Relaxed structures from a DFT study of these cases:
- the reaction Ga(CH3COO)* + CH3COOH(g) → Ga(CH3COO)2* + H* (on O) at a top Ga atom (originally bonded to 3 O) on bare β-Ga2O3(010)
- a top Ga atom (originally bonded to 3 O) carrying 1 CH3COO (the surface has 1 H on its O atoms) on bare β-Ga2O3(010)
- a top Ga atom (originally bonded to 3 O) carrying 2 CH3COO (the surface has 2 H on its O atoms) on bare β-Ga2O3(010)

They can include metastable forms and reference structures, such as a clean host or a free molecule. Learned potentials proposed many of the starting structures, and made any amorphous part.

A slab (C4Ga48H8O76), relaxed in r2SCAN+rVV10 with the first 40 atoms held:
136
Lattice="11.595 0 0 -2.9132 11.8541 0 0 0 27.5" pbc="T T F"
O 1.456 0.069 6.014
O 7.253 0.069 6.014
O 1.499 3.641 6.036
O 7.296 3.641 6.036
O 4.134 3.983 6
O 9.931 3.983 6
O -1.263 7.878 6
O 4.535 7.878 6
O 1.372 8.219 6.035
O 7.17 8.219 6.035
O 1.416 11.791 6.014
O 7.213 11.791 6.014
Ga 1.415 1.8 6.404
Ga 7.213 1.8 6.404
Ga -0.049 4.481 6.366
Ga 5.748 4.481 6.366
Ga 2.92 7.38 6.366
Ga 8.718 7.38 6.366
Ga 1.456 10.06 6.404
Ga 7.253 10.06 6.404
Ga 4.34 0.983 7.488
Ga 10.137 0.983 7.488
Ga 3.006 4.064 7.471
Ga 8.803 4.064 7.471
Ga -0.135 7.796 7.471
Ga 5.663 7.796 7.471
Ga -1.469 10.877 7.488
Ga 4.329 10.877 7.488
O 0.099 5.854 7.574
O 5.896 5.854 7.574
O 2.772 6.006 7.574
O 8.57 6.006 7.574
O 0.068 2.008 7.723
O 5.866 2.008 7.723
O 2.818 2.07 7.684
O 8.616 2.07 7.684
O 0.053 9.79 7.684
O 5.85 9.79 7.684
O 2.803 9.852 7.722
O 8.6 9.852 7.722
O 4.188 4.07 9.04
O 9.994 4.076 9.049
O 4.475 7.77 9.041
O 4.304 0.018 9.116
O 10.09 0.028 9.107
O 1.548 3.871 9.128
O 7.368 3.868 9.106
O -1.313 7.789 9.052
O 1.319 7.987 9.13
O 7.104 7.99 9.11
O 4.379 11.823 9.149
O -1.428 11.852 9.093
Ga 7.124 1.871 9.229
Ga 0.014 4.934 9.196
Ga 5.811 4.894 9.158
Ga 2.856 6.929 9.196
Ga 8.659 6.961 9.177
Ga 7.332 9.979 9.249
Ga 1.331 1.894 9.265
Ga 1.557 9.97 9.262
Ga 2.996 3.984 10.515
Ga 8.796 4.046 10.506
Ga 5.671 7.833 10.501
Ga -0.126 7.868 10.535
Ga 10.116 1.023 10.645
O 2.789 2.058 10.637
O 0.09 9.795 10.641
Ga -1.447 10.848 10.608
Ga 4.314 0.999 10.666
O 5.926 1.89 10.726
O 8.559 2.077 10.667
O 2.783 5.884 10.687
O 5.867 5.918 10.654
O 0.033 5.958 10.704
O 8.64 5.952 10.69
O 5.89 9.786 10.665
O 2.761 9.98 10.745
O 8.531 9.982 10.736
Ga 4.368 10.869 10.746
O 0.143 1.857 10.766
O 10.03 4.018 12.036
O 4.425 7.722 12
O 7.276 3.9 12.07
O 4.225 3.958 12.051
O -1.377 7.947 12.101
O 1.39 7.985 12.13
O 7.162 7.965 12.1
O 9.989 0.037 12.196
Ga 7.134 1.906 12.224
O 1.434 3.83 12.156
Ga 5.744 4.932 12.198
O -1.334 11.783 12.245
O 4.305 0.02 12.276
Ga -0.017 4.98 12.296
Ga 2.85 6.834 12.298
Ga 8.696 6.933 12.273
Ga 7.347 9.988 12.328
O 7.291 0.007 12.351
Ga 1.134 1.844 12.449
Ga 1.785 9.946 12.404
Ga 8.725 4.095 13.329
Ga 5.682 7.835 13.312
Ga 2.877 4.062 13.366
Ga -0.009 7.742 13.397
Ga -1.439 10.37 13.416
O 5.853 9.591 13.61
Ga 9.951 1.126 13.703
Ga 4.187 1.169 13.697
O 5.772 2.178 13.688
O 2.732 2.252 13.728
O 8.502 2.313 13.693
O 2.985 9.72 13.743
O 2.942 5.798 13.787
O 8.455 5.837 13.762
O -0.069 6.008 13.79
O 5.958 6.031 13.76
O 0.115 9.551 13.82
O 8.526 9.901 13.788
O -0.044 1.859 13.86
H 6.985 5.95 13.936
Ga 4.447 10.777 13.941
H 6.274 1.858 14.457
O 6.054 11.829 14.86
O 6.326 0.053 15.288
O 4.111 0.167 15.291
C 2.293 11.503 15.712
H 11.275 0.088 15.994
C 6.363 11.135 15.957
H 1.889 9.529 16.188
O 5.613 10.256 16.329
C 2.187 10.429 16.732
C 7.604 11.559 16.678
H 3.148 10.255 17.208
H 7.994 10.722 17.251
H 10.253 0.508 17.371
H 1.407 10.664 17.453

A slab (C4Ga48H8O76), relaxed in r2SCAN+rVV10 with the first 40 atoms held:
136
Lattice="11.595 0 0 -2.9132 11.8541 0 0 0 27.5" pbc="T T F"
O 1.456 0.069 6.014
O 7.253 0.069 6.014
O 1.499 3.641 6.036
O 7.296 3.641 6.036
O 4.134 3.983 6
O 9.931 3.983 6
O -1.263 7.878 6
O 4.535 7.878 6
O 1.372 8.219 6.035
O 7.17 8.219 6.035
O 1.416 11.791 6.014
O 7.213 11.791 6.014
Ga 1.415 1.8 6.404
Ga 7.213 1.8 6.404
Ga -0.049 4.481 6.366
Ga 5.748 4.481 6.366
Ga 2.92 7.38 6.366
Ga 8.718 7.38 6.366
Ga 1.456 10.06 6.404
Ga 7.253 10.06 6.404
Ga 4.34 0.983 7.488
Ga 10.137 0.983 7.488
Ga 3.006 4.064 7.471
Ga 8.803 4.064 7.471
Ga -0.135 7.796 7.471
Ga 5.663 7.796 7.471
Ga -1.469 10.877 7.488
Ga 4.329 10.877 7.488
O 0.099 5.854 7.574
O 5.896 5.854 7.574
O 2.772 6.006 7.574
O 8.57 6.006 7.574
O 0.068 2.008 7.723
O 5.866 2.008 7.723
O 2.818 2.07 7.684
O 8.616 2.07 7.684
O 0.053 9.79 7.684
O 5.85 9.79 7.684
O 2.803 9.852 7.722
O 8.6 9.852 7.722
O 4.181 4.061 9.041
O 9.989 4.072 9.044
O 4.486 7.783 9.041
O 4.288 0.029 9.121
O 10.104 0.033 9.126
O 1.551 3.863 9.121
O 7.369 3.863 9.104
O -1.317 7.801 9.054
O 1.307 7.995 9.109
O 7.108 7.998 9.123
O -1.423 11.844 9.097
O 4.383 11.816 9.142
Ga 1.324 1.888 9.228
Ga 0.006 4.921 9.185
Ga 5.811 4.885 9.161
Ga 2.857 6.96 9.182
Ga 8.661 6.955 9.18
Ga 1.548 9.979 9.24
Ga 7.142 1.867 9.254
Ga 7.332 9.984 9.255
Ga 2.981 4.033 10.508
Ga 8.795 4.018 10.519
Ga 5.681 7.82 10.507
Ga -0.121 7.852 10.534
Ga -1.458 10.832 10.609
Ga 4.346 0.991 10.688
Ga 10.122 1.024 10.681
O 0.162 1.858 10.744
O 5.947 1.876 10.735
O 2.772 2.036 10.682
O 8.581 2.062 10.662
O 0.029 5.947 10.682
O 2.778 5.925 10.669
O 5.881 5.902 10.662
O 8.64 5.943 10.689
O 0.097 9.799 10.665
O 5.896 9.805 10.714
O 2.748 9.969 10.709
Ga 4.347 10.871 10.738
O 8.516 9.985 10.753
O 4.225 3.989 11.997
O 10.064 4.013 12.026
O 4.427 7.725 11.981
O 1.512 3.874 12.094
O 7.335 3.883 12.068
O -1.396 7.941 12.091
O 1.329 7.949 12.081
O 7.138 7.973 12.113
Ga 1.399 1.855 12.226
Ga 5.784 4.873 12.199
O 4.278 0.014 12.284
O 10.06 0.072 12.285
Ga 0.014 4.968 12.266
Ga 2.84 6.867 12.291
Ga 8.676 6.934 12.261
Ga 1.676 9.943 12.318
Ga 7.301 9.986 12.342
O -1.361 11.758 12.251
Ga 7.041 1.896 12.378
O 4.377 11.826 12.358
Ga 8.766 4.113 13.333
Ga 5.657 7.795 13.316
Ga 2.944 4.075 13.354
Ga -0.036 7.711 13.389
Ga -1.479 10.334 13.417
O 2.895 9.568 13.61
Ga 4.335 1.22 13.724
O 0.062 2.028 13.661
O 5.788 2.23 13.673
O 2.763 2.252 13.707
Ga 9.983 1.139 13.791
O 8.623 2.358 13.758
O 2.955 5.816 13.776
O 8.467 5.853 13.76
O -0.055 5.973 13.779
O 5.963 5.996 13.753
O 0.062 9.51 13.832
O 5.783 9.527 13.758
O 8.481 9.877 13.794
H 6.988 5.931 13.936
Ga 4.283 10.682 13.877
H 0.553 1.978 14.49
O 5.723 11.78 14.83
O 4.027 0.111 15.228
O 3.272 11.437 15.465
O 10.556 0.464 15.617
C 6.601 11.613 15.738
C 2.062 11.294 15.764
H 1.63 9.331 16.267
H 6.87 9.698 16.464
C 1.668 10.289 16.794
C 6.423 10.628 16.827
H 5.365 10.459 17.017
H 0.688 10.502 17.213
H 2.427 10.219 17.57
H 6.948 10.943 17.726

A slab (C4Ga48H8O76), relaxed in r2SCAN+rVV10 with the first 40 atoms held:
136
Lattice="11.595 0 0 -2.9132 11.8541 0 0 0 27.5" pbc="T T F"
O 1.456 0.069 6.014
O 7.253 0.069 6.014
O 1.499 3.641 6.036
O 7.296 3.641 6.036
O 4.134 3.983 6
O 9.931 3.983 6
O -1.263 7.878 6
O 4.535 7.878 6
O 1.372 8.219 6.035
O 7.17 8.219 6.035
O 1.416 11.791 6.014
O 7.213 11.791 6.014
Ga 1.415 1.8 6.404
Ga 7.213 1.8 6.404
Ga -0.049 4.481 6.366
Ga 5.748 4.481 6.366
Ga 2.92 7.38 6.366
Ga 8.718 7.38 6.366
Ga 1.456 10.06 6.404
Ga 7.253 10.06 6.404
Ga 4.34 0.983 7.488
Ga 10.137 0.983 7.488
Ga 3.006 4.064 7.471
Ga 8.803 4.064 7.471
Ga -0.135 7.796 7.471
Ga 5.663 7.796 7.471
Ga -1.469 10.877 7.488
Ga 4.329 10.877 7.488
O 0.099 5.854 7.574
O 5.896 5.854 7.574
O 2.772 6.006 7.574
O 8.57 6.006 7.574
O 0.068 2.008 7.723
O 5.866 2.008 7.723
O 2.818 2.07 7.684
O 8.616 2.07 7.684
O 0.053 9.79 7.684
O 5.85 9.79 7.684
O 2.803 9.852 7.722
O 8.6 9.852 7.722
O 4.182 4.061 9.041
O 9.989 4.071 9.044
O 4.486 7.783 9.041
O 4.288 0.029 9.12
O 10.104 0.032 9.126
O 1.551 3.863 9.121
O 7.369 3.864 9.104
O -1.317 7.802 9.054
O 1.306 7.995 9.108
O 7.108 7.998 9.123
O -1.423 11.843 9.097
O 4.383 11.816 9.143
Ga 1.326 1.888 9.228
Ga 0.006 4.921 9.184
Ga 5.811 4.885 9.161
Ga 2.857 6.96 9.182
Ga 8.661 6.955 9.18
Ga 1.547 9.979 9.239
Ga 7.142 1.867 9.254
Ga 7.331 9.984 9.255
Ga 2.98 4.034 10.507
Ga 8.794 4.018 10.518
Ga 5.681 7.82 10.508
Ga -0.121 7.851 10.535
Ga -1.46 10.831 10.609
Ga 4.345 0.992 10.687
Ga 10.121 1.024 10.68
O 0.162 1.857 10.744
O 5.946 1.876 10.734
O 2.771 2.037 10.681
O 8.581 2.062 10.662
O 0.027 5.947 10.682
O 2.776 5.926 10.668
O 5.88 5.902 10.662
O 8.64 5.943 10.688
O 0.096 9.799 10.666
O 5.894 9.805 10.714
O 2.746 9.969 10.709
Ga 4.345 10.87 10.738
O 8.515 9.986 10.753
O 4.222 3.99 11.996
O 10.062 4.013 12.026
O 4.426 7.725 11.981
O 1.509 3.875 12.094
O 7.333 3.883 12.067
O -1.398 7.94 12.092
O 1.326 7.948 12.08
O 7.137 7.973 12.112
Ga 1.397 1.855 12.227
Ga 5.782 4.871 12.198
O 4.276 0.015 12.283
O 10.058 0.072 12.285
Ga 0.012 4.969 12.266
Ga 2.839 6.868 12.29
Ga 8.675 6.933 12.261
Ga 1.672 9.944 12.317
Ga 7.299 9.986 12.344
O -1.362 11.759 12.251
Ga 7.04 1.895 12.377
O 4.375 11.825 12.358
Ga 8.763 4.113 13.333
Ga 5.656 7.793 13.315
Ga 2.941 4.076 13.353
Ga -0.037 7.711 13.39
Ga -1.481 10.335 13.417
O 2.893 9.567 13.608
Ga 4.332 1.221 13.724
O 0.059 2.026 13.662
O 5.783 2.232 13.671
O 2.761 2.253 13.706
Ga 9.98 1.138 13.791
O 8.62 2.357 13.757
O 2.953 5.817 13.776
O 8.465 5.853 13.76
O -0.057 5.973 13.779
O 5.961 5.995 13.753
O 0.061 9.51 13.83
O 5.782 9.527 13.755
O 8.479 9.88 13.795
H 6.986 5.929 13.935
Ga 4.281 10.682 13.876
H 0.547 1.982 14.493
O 5.716 11.779 14.828
O 4.013 0.097 15.217
O 3.262 11.447 15.456
O 10.54 0.482 15.626
C 2.051 11.275 15.741
C 6.584 11.631 15.749
H 1.839 9.274 16.255
H 6.666 9.69 16.454
C 1.672 10.238 16.744
C 6.388 10.669 16.855
H 0.631 10.319 17.039
H 5.338 10.636 17.142
H 2.331 10.295 17.608
H 7.031 10.906 17.699

A slab (C4Ga48H8O76), relaxed in r2SCAN+rVV10 with the first 40 atoms held:
136
Lattice="11.595 0 0 -2.9132 11.8541 0 0 0 27.5" pbc="T T F"
O 1.456 0.069 6.014
O 7.253 0.069 6.014
O 1.499 3.641 6.036
O 7.296 3.641 6.036
O 4.134 3.983 6
O 9.931 3.983 6
O -1.263 7.878 6
O 4.535 7.878 6
O 1.372 8.219 6.035
O 7.17 8.219 6.035
O 1.416 11.791 6.014
O 7.213 11.791 6.014
Ga 1.415 1.8 6.404
Ga 7.213 1.8 6.404
Ga -0.049 4.481 6.366
Ga 5.748 4.481 6.366
Ga 2.92 7.38 6.366
Ga 8.718 7.38 6.366
Ga 1.456 10.06 6.404
Ga 7.253 10.06 6.404
Ga 4.34 0.983 7.488
Ga 10.137 0.983 7.488
Ga 3.006 4.064 7.471
Ga 8.803 4.064 7.471
Ga -0.135 7.796 7.471
Ga 5.663 7.796 7.471
Ga -1.469 10.877 7.488
Ga 4.329 10.877 7.488
O 0.099 5.854 7.574
O 5.896 5.854 7.574
O 2.772 6.006 7.574
O 8.57 6.006 7.574
O 0.068 2.008 7.723
O 5.866 2.008 7.723
O 2.818 2.07 7.684
O 8.616 2.07 7.684
O 0.053 9.79 7.684
O 5.85 9.79 7.684
O 2.803 9.852 7.722
O 8.6 9.852 7.722
O 4.187 4.076 9.032
O 9.985 4.086 9.047
O 4.291 0.022 9.123
O 10.097 0.015 9.107
O 1.54 3.864 9.121
O 7.356 3.883 9.101
O -1.316 7.804 9.058
O 4.47 7.78 9.051
O 1.307 8.001 9.125
O 7.093 7.987 9.118
O -1.424 11.839 9.097
O 4.378 11.82 9.142
Ga 7.134 1.876 9.249
Ga 0.008 4.924 9.196
Ga 5.804 4.915 9.185
Ga 2.849 6.948 9.177
Ga 8.654 6.964 9.167
Ga 1.565 9.984 9.232
Ga 7.321 9.972 9.248
Ga 1.325 1.887 9.27
Ga 2.989 3.982 10.498
Ga 8.775 4.021 10.505
Ga -0.118 7.845 10.527
Ga 5.65 7.827 10.524
Ga 10.104 1.021 10.645
O 2.781 2.056 10.633
O 8.579 2.078 10.628
O 2.751 5.886 10.641
Ga -1.471 10.845 10.612
Ga 4.316 1.016 10.679
O 5.934 1.877 10.723
O 0.021 5.947 10.706
O 5.829 5.923 10.703
O 8.634 5.95 10.676
O 0.108 9.803 10.695
O 5.869 9.777 10.686
O 2.748 9.981 10.724
O 8.525 9.952 10.736
Ga 4.353 10.891 10.742
O 0.146 1.832 10.774
O 7.308 3.909 12.047
O 4.166 4.039 12.013
O 10.024 4.038 12.04
O 1.425 3.828 12.15
O 4.361 7.769 12.075
O 1.384 7.949 12.116
O -1.377 7.952 12.091
O 7.155 7.962 12.098
O 9.99 0.007 12.197
Ga 8.696 6.954 12.215
O -1.349 11.767 12.242
O 4.293 0.037 12.295
Ga 5.745 4.891 12.279
Ga -0.014 4.969 12.305
Ga 2.83 6.738 12.269
Ga 1.568 9.991 12.25
Ga 7.327 9.965 12.33
O 7.294 0.008 12.354
Ga 6.973 1.916 12.374
Ga 1.157 1.841 12.457
H 3.529 8.993 12.94
Ga 8.72 4.03 13.313
Ga 2.879 4.027 13.377
Ga -0.009 7.728 13.381
Ga 5.721 7.732 13.352
Ga -1.453 10.382 13.423
O 3.043 9.654 13.485
O 5.693 2.345 13.614
O 5.814 9.524 13.637
Ga 9.961 1.119 13.688
Ga 4.291 1.265 13.726
O 2.715 2.228 13.719
O 8.517 2.281 13.705
O 2.841 5.774 13.797
O 8.472 5.83 13.76
O -0.15 6.007 13.795
O 5.987 5.99 13.771
O 0.133 9.561 13.762
O 8.527 9.851 13.787
O -0.037 1.845 13.858
H 7.436 5.908 13.932
Ga 4.524 10.838 13.934
O 6.071 11.804 14.86
O 3.318 11.731 15.115
O 4.054 0.14 15.267
C 2.209 11.402 15.624
C 6.343 11.147 15.995
H 2.131 9.378 16.096
H 8.407 10.905 16.144
O 5.558 10.313 16.393
H 10.807 0.693 16.532
C 2.132 10.324 16.645
C 7.638 11.494 16.652
H 1.218 10.395 17.227
H 3.022 10.335 17.27
H 7.61 11.214 17.701

A slab (C4Ga48H8O76), relaxed in r2SCAN+rVV10 with the first 40 atoms held:
136
Lattice="11.595 0 0 -2.9132 11.8541 0 0 0 27.5" pbc="T T F"
O 1.456 0.069 6.014
O 7.253 0.069 6.014
O 1.499 3.641 6.036
O 7.296 3.641 6.036
O 4.134 3.983 6
O 9.931 3.983 6
O -1.263 7.878 6
O 4.535 7.878 6
O 1.372 8.219 6.035
O 7.17 8.219 6.035
O 1.416 11.791 6.014
O 7.213 11.791 6.014
Ga 1.415 1.8 6.404
Ga 7.213 1.8 6.404
Ga -0.049 4.481 6.366
Ga 5.748 4.481 6.366
Ga 2.92 7.38 6.366
Ga 8.718 7.38 6.366
Ga 1.456 10.06 6.404
Ga 7.253 10.06 6.404
Ga 4.34 0.983 7.488
Ga 10.137 0.983 7.488
Ga 3.006 4.064 7.471
Ga 8.803 4.064 7.471
Ga -0.135 7.796 7.471
Ga 5.663 7.796 7.471
Ga -1.469 10.877 7.488
Ga 4.329 10.877 7.488
O 0.099 5.854 7.574
O 5.896 5.854 7.574
O 2.772 6.006 7.574
O 8.57 6.006 7.574
O 0.068 2.008 7.723
O 5.866 2.008 7.723
O 2.818 2.07 7.684
O 8.616 2.07 7.684
O 0.053 9.79 7.684
O 5.85 9.79 7.684
O 2.803 9.852 7.722
O 8.6 9.852 7.722
O 4.198 4.078 9.043
O 9.997 4.086 9.032
O -1.344 7.783 9.03
O 4.291 0.017 9.121
O 10.099 0.024 9.121
O 1.572 3.874 9.101
O 7.353 3.876 9.133
O 4.483 7.781 9.052
O 1.295 7.988 9.114
O 7.112 7.992 9.14
O -1.416 11.838 9.108
O 4.347 11.834 9.124
Ga 1.327 1.889 9.246
Ga 0.026 4.907 9.181
Ga 5.811 4.925 9.184
Ga 8.636 6.929 9.192
Ga 2.86 6.958 9.171
Ga 1.542 9.97 9.202
Ga 7.128 1.886 9.279
Ga 7.323 9.979 9.276
Ga 2.999 4.019 10.512
Ga 8.827 3.994 10.505
Ga -0.172 7.802 10.488
Ga 5.671 7.876 10.548
O 2.779 2.079 10.648
O 8.587 2.079 10.627
O 0.072 9.776 10.644
O 5.857 9.788 10.61
Ga 4.306 1.019 10.666
Ga 10.108 1.014 10.674
O 0.127 1.898 10.721
O 0.051 5.927 10.685
O 2.833 5.929 10.661
O 8.604 5.903 10.7
O 5.868 5.965 10.685
O 2.724 9.948 10.732
Ga 4.342 10.832 10.663
Ga -1.472 10.882 10.664
O 5.923 1.863 10.776
O 8.534 9.991 10.772
O 4.247 4.017 12.029
O -1.372 7.85 12.028
O 1.491 3.922 12.076
O 10.025 4.014 12.051
O 4.459 7.861 12.087
O 1.436 7.973 12.117
Ga 1.403 9.94 12.108
O 1.592 0.032 12.21
O 7.207 3.817 12.187
Ga 5.769 4.972 12.232
O 7.22 8.018 12.23
O 1.353 11.825 12.239
O 10.046 0.047 12.279
Ga 1.221 1.943 12.334
Ga -0.021 4.982 12.306
Ga 2.92 6.856 12.256
Ga 8.682 6.88 12.291
O 4.345 11.817 12.269
Ga 6.887 1.877 12.473
Ga 7.64 10.005 12.493
Ga 8.706 4.028 13.348
Ga 2.917 4.127 13.348
Ga -0.044 7.759 13.333
Ga 5.688 7.927 13.472
O 0.23 9.573 13.634
Ga 4.1 1.096 13.732
Ga 10.109 1.243 13.7
O 8.54 2.238 13.729
O 2.758 2.355 13.695
O 6.105 9.736 13.677
Ga -1.174 10.807 13.734
Ga 4.705 10.864 13.749
O 0.074 2.055 13.765
O 8.492 5.782 13.778
O 2.949 5.858 13.771
O -0.03 6.037 13.792
O 5.988 6.059 13.767
O 5.731 1.77 13.908
O 8.864 9.987 13.873
H 6.995 5.943 13.958
O 3.179 9.767 14.13
O 2.822 0.075 14.864
C 3.339 8.759 14.937
O 4.394 8.09 15.003
H 2.278 0.83 15.144
O 9.879 0.394 15.42
H 1.847 7.383 15.442
O 4.812 11.616 15.464
C 2.196 8.359 15.803
H 1.402 9.1 15.79
C 8.821 0.094 16.025
H 2.568 8.187 16.813
C 8.823 0.091 17.519
H 7.913 0.564 17.883
H 9.707 0.587 17.905
H 5.896 10.907 17.858

A slab (C4Ga48H8O76), relaxed in r2SCAN+rVV10 with the first 40 atoms held:
136
Lattice="11.595 0 0 -2.9132 11.8541 0 0 0 27.5" pbc="T T F"
O 1.456 0.069 6.014
O 7.253 0.069 6.014
O 1.499 3.641 6.036
O 7.296 3.641 6.036
O 4.134 3.983 6
O 9.931 3.983 6
O -1.263 7.878 6
O 4.535 7.878 6
O 1.372 8.219 6.035
O 7.17 8.219 6.035
O 1.416 11.791 6.014
O 7.213 11.791 6.014
Ga 1.415 1.8 6.404
Ga 7.213 1.8 6.404
Ga -0.049 4.481 6.366
Ga 5.748 4.481 6.366
Ga 2.92 7.38 6.366
Ga 8.718 7.38 6.366
Ga 1.456 10.06 6.404
Ga 7.253 10.06 6.404
Ga 4.34 0.983 7.488
Ga 10.137 0.983 7.488
Ga 3.006 4.064 7.471
Ga 8.803 4.064 7.471
Ga -0.135 7.796 7.471
Ga 5.663 7.796 7.471
Ga -1.469 10.877 7.488
Ga 4.329 10.877 7.488
O 0.099 5.854 7.574
O 5.896 5.854 7.574
O 2.772 6.006 7.574
O 8.57 6.006 7.574
O 0.068 2.008 7.723
O 5.866 2.008 7.723
O 2.818 2.07 7.684
O 8.616 2.07 7.684
O 0.053 9.79 7.684
O 5.85 9.79 7.684
O 2.803 9.852 7.722
O 8.6 9.852 7.722
O 4.204 4.077 9.039
O 10.001 4.088 9.029
O -1.348 7.778 9.029
O 4.292 0.02 9.122
O 10.096 0.023 9.119
O 1.574 3.875 9.106
O 7.354 3.874 9.135
O 4.483 7.787 9.053
O 1.292 7.987 9.114
O 7.11 7.99 9.134
O -1.413 11.841 9.107
O 4.34 11.834 9.124
Ga 1.327 1.893 9.249
Ga 0.033 4.908 9.178
Ga 5.812 4.933 9.196
Ga 8.628 6.928 9.187
Ga 2.865 6.96 9.171
Ga 1.54 9.973 9.202
Ga 7.123 1.884 9.28
Ga 7.32 9.976 9.273
Ga 3.022 4.022 10.515
Ga 8.826 3.98 10.491
Ga -0.172 7.811 10.478
O 2.781 2.087 10.649
O 8.583 2.073 10.627
Ga 5.665 7.874 10.565
O 0.07 9.78 10.646
O 5.857 9.792 10.605
Ga 4.301 1.022 10.666
Ga 10.104 1.004 10.677
O 0.122 1.89 10.724
O 0.039 5.93 10.688
O 2.816 5.93 10.659
O 8.604 5.891 10.7
O 5.862 5.966 10.69
O 2.715 9.947 10.732
Ga 4.338 10.827 10.661
Ga -1.477 10.885 10.663
O 5.921 1.866 10.784
O 8.532 9.995 10.766
O 4.248 4.049 12.04
O 10.026 3.978 12.04
O -1.389 7.859 12.012
O 1.475 3.911 12.081
O 4.433 7.903 12.085
O 1.416 7.964 12.12
Ga 1.41 9.947 12.116
O 1.581 0.037 12.21
O 7.203 3.834 12.214
Ga 8.638 6.917 12.239
O 7.205 8.026 12.17
O 1.342 11.831 12.239
O 10.031 0.027 12.278
Ga 1.205 1.943 12.344
Ga -0.024 4.958 12.277
Ga 5.772 5.042 12.309
Ga 2.932 6.862 12.252
O 4.337 11.802 12.271
Ga 6.858 1.862 12.486
Ga 7.609 9.984 12.481
Ga 8.686 3.965 13.32
Ga 2.92 4.135 13.346
Ga -0.054 7.788 13.304
Ga 5.68 7.836 13.504
O 0.212 9.586 13.628
Ga 4.078 1.095 13.736
Ga 10.096 1.2 13.714
O 8.524 2.2 13.743
O 2.743 2.362 13.697
O 6.089 9.67 13.674
Ga -1.202 10.811 13.729
Ga 4.689 10.797 13.724
O 0.049 2.04 13.772
O 8.868 5.779 13.79
O 2.772 5.866 13.76
O -0.213 6.045 13.785
O 5.988 6.074 13.761
O 5.709 1.764 13.918
O 8.85 9.962 13.853
H 9.881 5.89 13.964
O 3.113 9.776 14.09
O 2.791 0.076 14.863
C 3.263 8.781 14.927
O 4.312 8.121 15.021
H 2.249 0.831 15.145
O 9.87 0.346 15.424
O 4.804 11.564 15.439
H 1.757 7.43 15.464
C 2.11 8.414 15.799
H 1.321 9.159 15.767
C 8.809 0.023 16.014
H 2.48 8.266 16.813
C 5.894 11.828 17.507
H 5.877 10.779 17.812
H 7.897 0.438 17.884
H 9.691 0.456 17.912
